Relaxed structures from a DFT study of an O vacancy near the interface of amorphous Al2O3 on amorphous InGa3Zn2O8

They can include metastable forms and reference structures, such as a clean host or a free molecule. Learned potentials proposed many of the starting structures, and made any amorphous part.

A periodic cell (Al104Ga60In20O315Zn40, charge +2), relaxed in HSE06:
539
Lattice="11 11 0 -11 11 0 0 0 25.3497" pbc="T T T"
Ga -2.622 3.95 0.227
O -3.144 9.365 0.2
O 7.863 9.357 0.22
O 0.287 9.911 0.287
Ga -2.672 14.946 0.254
O 0.277 20.892 0.274
In 2.561 3.888 0.355
In 2.533 14.875 0.422
O -5.417 7.187 0.635
Zn -3.502 11.297 0.63
Zn -7.405 11.661 0.65
O 5.591 7.176 0.654
Zn 7.513 11.303 0.711
Zn 3.615 11.65 0.701
Ga -1.423 9.098 0.919
Ga -5.453 16.243 0.942
Ga -1.422 20.08 0.919
Ga 3.462 7.326 0.995
Ga 5.535 16.235 0.959
Ga 3.441 18.326 0.99
O 3.691 5.449 1.107
O -2.065 5.516 1.124
O -2.05 16.491 1.116
O 3.677 16.457 1.119
In -0.028 6.201 1.227
O 1.524 7.714 1.182
O -5.183 14.195 1.155
O 5.803 14.186 1.213
In -0.015 17.192 1.24
O 1.513 18.713 1.178
O -2.016 2.869 1.6
Zn -0.066 2.881 1.627
O -8.027 13.293 1.633
O -2.014 13.851 1.585
O 0.34 0.992 1.721
O -7.725 10.11 1.734
O 2.986 13.28 1.692
Zn -0.067 13.888 1.662
O 3.283 10.095 1.775
O 0.348 12.008 1.753
Zn -9.57 9.683 1.893
Zn 1.438 9.659 1.907
O -2.03 10.546 2.126
O 8.96 10.535 2.141
O 6.256 11.347 2.211
O -4.727 11.368 2.16
O 0.695 4.493 2.322
O -1.146 7.81 2.312
O 0.746 15.484 2.338
O -1.141 18.789 2.312
Ga -4.967 13.113 2.586
Ga 6.015 13.094 2.637
Zn -2.719 17.392 2.747
O -5.043 5.529 2.793
Zn -2.715 6.402 2.76
O -7.073 7.806 2.755
O 3.94 7.779 2.786
O -5.019 16.52 2.789
O -3.772 8 3.083
O 7.237 7.974 3.117
Ga -0.728 11.387 3.126
Ga 10.273 11.392 3.108
Zn -2.33 3.634 3.299
Zn -2.293 14.629 3.286
Ga -5.399 7.299 3.363
Ga 5.608 7.279 3.428
In -3.735 10.012 3.434
Ga -8.199 13.024 3.421
Ga 3.851 9.848 3.487
Ga -7.168 9.885 3.451
In 7.27 9.985 3.463
Ga 2.808 13.001 3.475
O 0.357 9.847 3.599
O 0.341 20.834 3.578
O -6.371 13.567 3.812
O 0.892 6.75 3.893
O -3.749 13.461 3.932
O 4.626 13.546 3.883
Zn -6.274 15.61 3.897
Zn 4.756 15.583 3.929
O 0.915 17.727 3.884
Ga 1.202 4.83 4.046
Ga -0.342 8.099 3.958
O 7.243 13.433 3.968
Ga -0.328 19.076 3.961
O -8.156 11.364 4.12
Ga 1.233 15.819 4.086
O 2.884 11.341 4.17
O -1.064 1.806 4.279
O -2.358 5.222 4.302
Zn 2.75 7.126 4.304
O -1.035 12.844 4.276
O -2.3 16.218 4.281
Zn 2.769 18.136 4.277
O -5.598 9.733 4.376
O 5.421 9.664 4.404
O 1.706 2.948 4.525
O 3.038 5.206 4.611
O 1.729 13.946 4.583
O 3.07 16.212 4.682
O -2.417 10.674 4.937
O -8.075 8.918 4.997
O 2.963 8.883 5.049
O 8.547 10.643 4.984
Zn -9.435 10.341 5.095
Zn 1.6 10.299 5.115
O -5.884 7.207 5.175
Ga -2.737 12.51 5.202
Ga 8.239 12.481 5.24
O 5.158 7.139 5.255
Ga -5.553 13.469 5.511
O -1.051 8.044 5.621
Ga 5.429 13.44 5.596
O -5.127 15.273 5.627
O -1.024 18.996 5.629
O 5.852 15.251 5.658
Zn -0.371 2.894 5.822
O 0.426 4.687 5.765
O 0.48 15.689 5.824
Zn -0.311 13.884 5.866
Ga -6.434 8.836 5.961
Ga 4.62 8.783 6.013
O -4.415 12.149 6.063
In -3.238 4.958 6.205
O 6.578 12.133 6.164
In -3.21 15.94 6.155
O -2.306 2.832 6.516
In 2.348 3.848 6.454
Zn -0.339 6.332 6.539
O -2.289 13.845 6.503
In 2.407 14.884 6.528
Zn 4.765 16.866 6.46
Zn 4.761 5.785 6.56
Zn -0.325 17.312 6.599
In 9.017 9.521 6.706
In -1.962 9.572 6.697
O 0.587 10.342 6.707
O -7.004 13.45 6.665
O 0.505 21.289 6.658
O 3.988 13.436 6.769
O -6.524 10.441 6.967
O 4.514 10.364 7.027
O -3.966 9.184 7.241
O 7.016 9.102 7.276
Ga -4.752 10.826 7.325
O 0.877 2.436 7.388
O 1.189 7.13 7.415
O -1.878 5.722 7.471
Ga 6.279 10.782 7.452
O 0.946 13.477 7.465
O -1.908 16.71 7.474
O 1.25 18.066 7.475
O 3.377 5.109 7.686
O -4.739 6.014 7.702
Zn -9.533 11.58 7.712
Zn 1.578 11.639 7.691
Ga 0.76 19.755 7.748
O -6.837 8.035 7.78
Ga 0.788 8.814 7.794
O 3.568 16.105 7.771
O -4.749 16.878 7.826
O 4.194 7.961 7.876
O 8.704 11.225 8.114
O -2.151 11.273 8.064
Ga -6.597 12.919 8.354
O -0.949 8.942 8.528
Ga 4.392 12.926 8.484
In -2.935 13.196 8.499
In 7.958 13.223 8.501
O -0.977 19.837 8.47
Zn 2.681 6.676 8.62
Ga -7.195 9.771 8.632
O -4.904 12.185 8.643
Ga 3.838 9.72 8.703
O 6.059 12.158 8.744
Zn 2.774 17.699 8.703
In -4.874 7.828 8.807
O -9.026 9.56 8.829
In 6.132 7.768 8.87
O 3.12 11.703 8.887
O -7.907 11.78 8.868
O 2.017 9.454 8.954
Ga 5.411 15.846 9
Ga 0.26 2.703 9.131
O -3.924 3.996 9.111
Ga -5.374 15.764 9.211
Zn -2.293 5.16 9.256
Ga 0.407 13.696 9.257
Zn -2.155 16.08 9.277
O -3.768 14.9 9.36
O -1.42 3.222 9.551
O -5.599 9.701 9.611
O -1.308 14.181 9.562
O -6.54 14.291 9.585
O 0.159 0.862 9.661
O 5.461 9.685 9.661
O 4.452 14.308 9.681
O 1.486 3.888 9.814
Ga -1.405 10.892 9.758
Ga 9.497 10.956 9.799
O 0.234 11.857 9.775
O 1.599 14.953 9.882
Ga -1.568 18.904 9.943
O -6.119 6.315 10.041
O -3.253 7.36 10.016
Ga -1.522 7.922 9.958
O 5.059 6.183 10.249
O -0.877 17.257 10.235
O -3.295 18.345 10.164
Zn -9.188 11.009 10.297
O -0.972 6.239 10.369
Zn 1.89 10.995 10.351
Zn -4.743 11.251 10.467
O 2.035 6.835 10.553
Zn 6.232 11.252 10.615
O -2.788 11.965 10.568
O 8.161 12.038 10.614
Ga 2.983 3.233 10.666
O 2.056 17.881 10.653
Ga 3.073 14.377 10.887
O -1.188 9.476 11.033
O -1.224 20.49 10.981
In 0.669 5.354 11.183
In 0.664 16.371 11.208
O -8.177 9.763 11.306
O 2.969 9.788 11.353
O -8.626 12.692 11.489
O 2.44 12.745 11.518
In -1.91 2.661 11.684
In -1.906 13.607 11.662
Zn -3.278 6.431 11.827
Ga 2.246 8.2 11.777
Ga 4.422 17.443 11.823
Zn -3.364 17.355 11.917
Ga 2.098 19.24 11.914
O 3.416 4.426 12.012
Ga 4.471 5.997 11.966
O -0.094 3.579 12.143
O -5.709 11.841 12.053
O 0.065 14.418 12.083
O -2.471 15.634 12.144
O 3.567 15.704 12.091
O -2.859 4.548 12.171
O 5.295 12 12.155
O -4.987 7.173 12.477
Zn -7.41 11.094 12.452
Zn 3.59 11.201 12.524
O -0.74 1.069 12.812
Ga 1.018 1.505 12.781
O 3.6 7.411 12.834
Ga 1.004 12.601 12.755
Ga -1.146 20.169 12.822
O 0.673 8.278 12.935
Ga -1.081 9.103 12.876
O -2.628 18.988 12.948
O -2.558 7.994 13.043
O -0.827 12.156 13.011
O -5.017 16.655 12.951
O 3.414 18.502 13.014
O 0.54 19.309 13.024
O 0.819 5.621 13.307
O -3.425 13.493 13.344
O 0.533 16.656 13.314
O -9.045 11.079 13.54
O 1.856 11.07 13.5
Ga -4.632 12.123 13.479
Ga 6.215 12.773 13.513
Zn 3.162 3.747 13.689
Ga -4.263 8.47 13.675
O 8.057 13.151 13.669
O 6.003 14.62 13.711
Al 0.257 15.016 13.844
Al -2.827 15.153 13.781
Zn 4.174 15.157 13.805
Al -3.216 4.133 13.85
Al 0.126 4.116 13.897
O 1.418 2.817 14.004
O 6.703 10.38 13.997
O -4.341 10.349 14.128
O 1.468 13.759 14.066
Ga 7.213 8.674 14.172
Al 0.767 7.072 14.256
Al 0.584 18.063 14.338
O 9.657 10.066 14.427
O -1.142 9.959 14.512
O -1.492 4.142 14.63
Al 3.779 7.518 14.638
Ga 9.419 11.997 14.579
O -1.315 14.776 14.589
O -3.536 5.655 14.813
Al -7.341 7.543 14.847
Ga -1.226 11.822 14.811
O -3.258 16.593 14.76
Al -5.097 16.708 14.781
O 4.111 5.715 14.864
O 5.786 7.6 14.925
O 3.419 9.296 15.041
O 4.212 16.785 15.02
O -7.592 9.343 15.119
Al 2.051 10.491 15.123
O -5.166 7.731 15.172
Al -8.934 10.537 15.184
O -5.452 12.5 15.162
O 2.146 6.957 15.291
O -0.617 7.254 15.296
O 5.584 12.474 15.286
O 2.025 17.815 15.272
O -0.754 18.408 15.43
O 3.283 3.483 15.559
Al 6.539 11.021 15.612
O 3.344 14.491 15.562
Al -5.129 5.898 15.674
Al -2.193 6.499 15.7
O -0.425 2.022 15.82
O 0.889 4.382 15.798
Al 1.636 13.514 15.846
Al 1.466 2.583 15.863
Al 2.596 5.262 15.855
O 8.085 8.398 15.913
O -2.716 11.539 15.931
O 0.873 15.297 15.851
Al 2.551 16.17 15.873
Al -2.324 17.623 15.936
Al -0.925 8.934 16.009
Al -4.483 11.186 15.957
O 2.455 11.943 16.044
Al -1.042 20.137 15.988
O 0.695 20.756 16.027
O 0.783 9.655 16.076
O 8.205 11.435 16.056
O -8.684 12.044 16.052
O -0.233 12.867 16.076
Al -6.145 13.848 16.143
O -5.024 15.232 16.073
O -2.627 8.222 16.159
Al 4.84 13.796 16.262
Al -1.198 3.623 16.405
Al -0.962 14.651 16.389
O 5.749 9.789 16.526
O 5.835 15.233 16.532
Al 4.091 9.377 16.68
O -5.227 9.797 16.686
Al 6.341 8.084 16.815
Al -4.29 8.256 16.812
Al -6.894 9.344 16.781
O -2.684 14.05 16.862
O -1.762 16.256 16.917
O -2.874 2.947 16.989
O -1.963 5.244 16.953
O -6.995 7.632 16.992
O 4.351 7.699 17.122
O -3.952 17.424 17.098
O -4.261 6.423 17.225
Al -3.571 15.573 17.154
Al -3.637 4.516 17.387
Al -2.755 12.451 17.468
O 2.708 5.377 17.601
O -8.061 10.268 17.594
Al 8.085 12.313 17.583
O 2.646 16.315 17.614
O 3.011 10.193 17.671
O 4.422 13.007 17.738
O -6.647 13.161 17.653
O 1.614 2.652 17.783
Al 1.278 9.626 17.802
O -4.392 11.977 17.79
O 1.737 13.588 17.779
Al 1.198 20.706 17.753
Al 2.835 12.028 17.939
Al -8.207 12.122 17.893
O -0.784 20.207 18.026
O -0.657 9.129 18.119
O -0.61 3.519 18.189
Al 3.069 7.024 18.183
O 1.574 7.96 18.248
O -0.47 14.518 18.209
Al 2.872 17.986 18.163
O 1.453 19.041 18.24
O 6.628 11.619 18.298
Al 1.346 4.415 18.367
Al 1.326 15.336 18.405
O 6.91 8.511 18.459
O -1.484 11.896 18.525
Al 0.113 12.824 18.472
Al 0.028 1.887 18.586
O 0.235 5.763 18.573
O -4.027 8.506 18.551
O 1.042 11.226 18.566
O -10.024 11.279 18.586
O 9.467 11.922 18.579
O 0.296 16.77 18.661
Al -1.401 16.09 18.885
Al -3.598 17.832 18.924
Al -1.416 5.094 18.974
Al -3.632 6.809 19
Al -0.111 7.456 18.982
O -3.373 15.797 18.957
O -1.859 17.91 19.037
Al -0.136 18.468 18.968
O -3.391 4.832 19.115
O -1.878 6.886 19.134
Al -5.662 12.592 19.059
Al -1.39 10.302 19.338
Al 9.548 10.302 19.334
Al 5.247 12.559 19.261
Al 6.479 10.051 19.37
O -6.297 9.264 19.602
O -7.444 11.958 19.58
O 4.848 9.349 19.688
Al -4.552 9.737 19.737
O 3.524 11.909 19.7
O 3.625 6.802 19.811
O 3.501 17.768 19.781
O 2.002 4.298 20.083
O -4.97 6.436 20.134
O 6.107 6.416 20.066
O -4.845 13.865 20.113
O 2.007 15.217 20.104
O -2.862 10.129 20.214
O 8.064 10.062 20.198
O 0.619 12.907 20.211
O 6.089 13.919 20.153
O 0.594 1.945 20.275
O -5.068 11.419 20.335
Al -9.946 11.18 20.478
Al 1.124 11.175 20.466
Al -4.704 15.658 20.474
Al -6.103 7.768 20.617
O 2.199 9.742 20.583
O -8.835 9.762 20.564
Al -7.175 10.482 20.558
O 5.875 11.473 20.622
Al 6.231 15.697 20.561
O -1.13 15.767 20.628
O -1.085 4.704 20.688
O 0.326 7.499 20.692
Al 5.063 7.818 20.659
Al 3.877 10.426 20.706
O 0.256 18.542 20.698
O -0.417 10.35 20.775
O -0.478 21.344 20.766
Al 3.088 5.515 20.857
Al 3.021 16.471 20.855
Al 1.431 3.077 21.257
O 4.503 4.563 21.344
O -4.607 8.742 21.336
Al 1.408 14.006 21.267
O 4.462 15.59 21.407
Al -4.251 12.695 21.469
Al 6.698 12.82 21.501
Al 0.113 16.851 21.503
Al 1.802 19.166 21.541
Al 0.178 5.838 21.562
Al 1.845 8.171 21.552
O 6.399 8.551 21.619
O -7.341 8.185 21.889
O 3.711 8.262 21.882
Al 7.727 9.569 21.878
Al -3.221 9.658 21.901
O -2.589 13.38 21.934
O 1.856 17.242 21.923
O -3.704 4.877 22.039
O 1.942 6.278 21.952
O 8.369 13.35 21.99
O -3.692 15.881 22.003
Al -2.02 4.22 22.148
Al -2.007 15.234 22.084
O -8.207 13.439 22.226
O -9.902 11.402 22.264
O 1.14 11.446 22.26
O 2.784 13.47 22.293
O 0.549 4.026 22.408
O -6.969 10.957 22.36
O 0.438 14.937 22.371
O 4.035 10.954 22.484
Al -0.243 10.237 22.597
Al -6.73 14.346 22.601
Al -0.28 21.176 22.59
O -1.779 9.115 22.749
O -3.91 11.134 22.682
Al 4.244 14.383 22.683
O -1.789 20.036 22.702
O -1.106 6.067 22.763
O 7.224 11.096 22.847
O -5.259 13.403 22.788
O -1.131 16.969 22.8
O 5.731 13.446 22.859
O 0.929 8.87 23.045
Al -8.412 11.809 23
O 0.918 19.838 23.039
Al 2.604 11.834 23.059
O -5.875 6.429 23.32
O 5.085 6.406 23.338
Al -4.323 5.77 23.444
Al -5.538 10.831 23.443
Al -4.345 16.78 23.395
Al -1.644 7.504 23.541
Al -6.721 7.905 23.489
Al 4.302 7.925 23.482
Al 5.491 10.817 23.523
Al 8.542 12.353 23.473
Al -1.667 18.454 23.543
Al -2.195 12.769 23.561
O -1.66 3.797 23.944
O 10.043 11.466 23.866
O -0.898 11.579 23.891
O -1.657 14.607 23.944
O -3.333 7.147 23.98
O -5.507 9.146 24.029
O -3.338 18.11 24.016
Al 0.104 3.976 24.073
O 5.475 9.155 24.131
Al 0.119 14.974 24.064
O -6.856 14.468 24.363
O 4.134 14.487 24.438
O 2.976 8.026 24.642
O 2.966 19.023 24.64
O -8.827 11.529 24.655
O 2.185 11.547 24.707
Al -5.221 13.571 24.718
O -4.3 4.603 24.835
Al 1.149 8.41 24.786
O -3.417 12.917 24.84
Al 5.784 13.587 24.786
O -4.286 15.607 24.792
Al 1.13 19.392 24.783
O -5.824 11.841 24.862
O 5.196 11.855 24.918
O 7.598 12.905 24.871
O 0.584 2.584 25.043
O 0.985 5.151 25.017
O -0.642 7.726 24.985
Al -4.351 8.203 25.016
Al 6.658 8.19 25.04
O 0.976 16.164 25.003
O -0.649 18.699 24.974
O 0.626 13.617 25.084
Al 0.463 0.744 25.201
Al 0.487 11.762 25.25
